Relaxed surfaces of Pt3Ni2 (I4/mmm)

Miller indices refer to the conventional cell with roughly a = 2.7 Å, c = 18.2 Å. A slab's termination, or an adsorbate's site, needn't be the most stable one. Unless it was free, the lattice is the bulk crystal's, which may come from another functional.

A (105) slab (10 Ni and 15 Pt atoms, net moment 15.5 μB), relaxed in r2SCAN:
25
Lattice="2.729 0 0 -1.3645 11.3846 0 0 0 23.1125" pbc="T T F"
Ni 1.364 0.566 7.146
Pt 0 2.813 7.14
Pt 1.364 5.253 7.239
Ni 0 7.427 7.249
Pt 1.364 9.733 7.207
Pt 0 1.187 9.306
Ni 0 10.337 9.306
Ni 0 5.845 9.362
Pt 1.364 8.086 9.395
Pt 1.364 3.628 9.489
Pt 1.364 10.928 11.431
Ni 0 8.712 11.529
Ni 0 4.245 11.583
Pt 1.364 6.478 11.556
Pt 1.364 2.029 11.682
Pt 1.364 9.329 13.624
Pt 1.364 4.871 13.717
Pt 1.364 0.385 13.806
Ni 0 2.62 13.807
Ni 0 7.112 13.75
Pt 1.364 3.224 15.905
Ni 0 5.53 15.864
Pt 1.364 7.704 15.874
Ni 0 1.006 15.967
Pt 0 10.144 15.972

A (001) slab (4 Ni and 6 Pt atoms, net moment 6.1 μB), relaxed in r2SCAN:
10
Lattice="2.729 0 0 0 2.729 0 0 0 30.3685" pbc="T T F"
Pt 0 0 7.138
Ni 1.364 1.364 8.836
Pt 0 0 10.629
Ni 1.364 1.364 12.404
Pt 0 0 14.145
Pt 1.364 1.364 16.223
Ni 0 0 17.965
Pt 1.364 1.364 19.739
Ni 0 0 21.532
Pt 1.364 1.364 23.231

A (103) slab (10 Ni and 15 Pt atoms, net moment 15.2 μB), relaxed in r2SCAN with the first 9 atoms held:
25
Lattice="2.729 0 0 -1.3645 9.991 0 0 0 26.1361" pbc="T T F"
Pt 1.364 5.519 11.041
Ni 0 3.34 11.558
Pt 1.364 1.192 12.089
Pt 1.364 8.727 12.482
Ni 0 6.579 13.013
Pt 1.364 4.4 13.53
Ni 0 2.222 14.047
Pt 1.364 0.074 14.578
Pt 1.364 7.609 14.971
Pt 1.364 3.345 7.209
Pt 0 0.959 7.544
Ni 0 8.827 8.028
Pt 1.364 6.696 8.546
Ni 0 4.511 9.044
Pt 1.364 2.322 9.65
Pt 1.364 9.854 10.022
Ni 0 7.692 10.496
Ni 0 5.468 15.535
Pt 1.364 3.279 15.971
Ni 0 1.058 16.55
Pt 0 8.798 17.129
Pt 1.364 6.448 17.503
Ni 0 4.362 17.938
Pt 1.364 2.204 18.45
Ni 0 0.098 18.805

A (107) slab (12 Ni and 18 Pt atoms, net moment 18.3 μB), relaxed in r2SCAN with the first 12 atoms held:
30
Lattice="2.729 0 0 -1.3645 13.202 0 0 0 25.2053" pbc="T T F"
Pt 0 12.13 10.56
Ni 0 1.117 10.878
Pt 1.364 3.33 11.22
Ni 0 5.543 11.563
Pt 1.364 7.733 11.881
Pt 0 10.155 12.444
Ni 1.364 12.345 12.762
Pt 1.364 1.356 13.104
Ni 0 3.569 13.447
Pt 1.364 5.758 13.765
Pt 0 8.181 14.327
Ni 1.364 10.371 14.646
Ni 0 5.297 7.246
Pt 1.364 7.439 7.508
Ni 0 9.592 7.778
Pt 1.364 11.759 8.134
Pt 1.364 0.921 8.665
Ni 0 3.038 8.93
Pt 1.364 5.228 9.344
Ni 0 7.501 9.691
Pt 1.364 9.721 10.001
Pt 0 12.602 14.959
Ni 0 1.604 15.358
Pt 1.364 3.84 15.605
Pt 0 6.265 16.3
Ni 1.364 8.434 16.56
Pt 0 10.619 16.823
Ni 1.364 12.875 17.189
Pt 1.364 1.787 17.551
Pt 0 4.129 17.95
